Relaxed point defects in VTi2O4 (C2/m)

Each is one defect in a periodic cell, named by the atoms that it adds and removes. Nearby atoms may have rearranged, and its site needn't be the most stable one. Unless it was free, the lattice is the bulk crystal's, which may come from another functional.

One V vacancy (O48Ti24V11, net moment 1 μB), relaxed in r2SCAN+U:
83
Lattice="-9.9305 -3.0738 0.3983 2.2025 0.0011 -10.3471 3.3018 -9.2135 -15.5201" pbc="T T T"
Ti 3.132 -9.217 -24.424
Ti -2.045 -10.785 -24.177
O 3.391 -9.214 -22.547
O -1.646 -10.739 -22.287
O 0.853 -9.211 -21.076
O -4.11 -10.752 -20.814
V -0.567 -7.68 -20.493
O 2.985 -7.678 -20.174
O -1.995 -9.224 -19.927
Ti 1.871 -9.211 -19.205
Ti 1.874 -6.143 -19.208
Ti -3.106 -10.762 -18.991
Ti -3.089 -7.66 -19.005
O 0.517 -7.66 -18.701
O -4.433 -9.203 -18.496
O 2.176 -9.216 -17.375
O 2.229 -6.165 -17.319
O -2.817 -10.841 -17.08
O -2.745 -7.671 -17.116
Ti 0.913 -7.716 -16.809
Ti -4.088 -9.218 -16.609
O -0.239 -6.149 -15.863
O -0.213 -9.217 -15.841
O -5.15 -10.766 -15.746
O -5.212 -7.701 -15.665
V 3.302 -6.229 -15.52
V 3.303 -3.086 -15.52
V -1.657 -7.688 -15.318
O 1.889 -4.631 -14.977
O 1.821 -7.698 -14.899
O -3.089 -9.223 -14.772
O -3.087 -6.136 -14.751
Ti 0.767 -6.147 -14.031
Ti 0.778 -3.068 -14.035
Ti -4.193 -7.695 -13.833
Ti -4.205 -4.596 -13.821
O -0.508 -7.764 -13.557
O -0.576 -4.593 -13.522
O -5.557 -9.229 -13.322
O -5.536 -6.146 -13.321
O 1.11 -6.14 -12.145
O 1.131 -3.058 -12.145
O -3.85 -7.692 -11.945
O -3.917 -4.521 -11.909
Ti -0.221 -7.689 -11.646
Ti -0.234 -4.591 -11.634
Ti -5.205 -9.218 -11.431
Ti -5.193 -6.139 -11.436
O -1.34 -6.149 -10.715
O -1.337 -3.062 -10.694
O -6.248 -4.587 -10.568
O -6.315 -7.655 -10.49
V 2.202 -2.984 -10.345
V -2.769 -4.598 -10.148
V -7.729 -9.199 -9.947
O 0.786 -4.585 -9.801
O 0.725 -1.52 -9.72
O -4.187 -6.135 -9.604
O -4.213 -3.069 -9.626
Ti -0.338 -3.068 -8.858
Ti -5.34 -4.57 -8.657
O -1.68 -4.614 -8.351
O -1.608 -1.444 -8.387
O -6.655 -6.121 -8.147
O -6.602 -3.07 -8.092
O 0.008 -3.083 -6.971
O -4.944 -4.625 -6.766
Ti -1.337 -4.626 -6.461
Ti -1.319 -1.524 -6.475
Ti -6.3 -6.143 -6.258
Ti -6.299 -3.074 -6.262
O -2.43 -3.061 -5.54
O -7.411 -4.608 -5.293
V 1.101 0.001 -5.172
V -3.86 -4.605 -4.974
V -3.864 -1.536 -4.973
O -0.317 -1.533 -4.653
O -5.279 -3.074 -4.39
O -2.78 -1.547 -3.18
O -7.817 -3.072 -2.919
Ti -2.38 -1.501 -1.29
Ti -7.558 -3.07 -1.041
V -4.965 -1.537 0.2
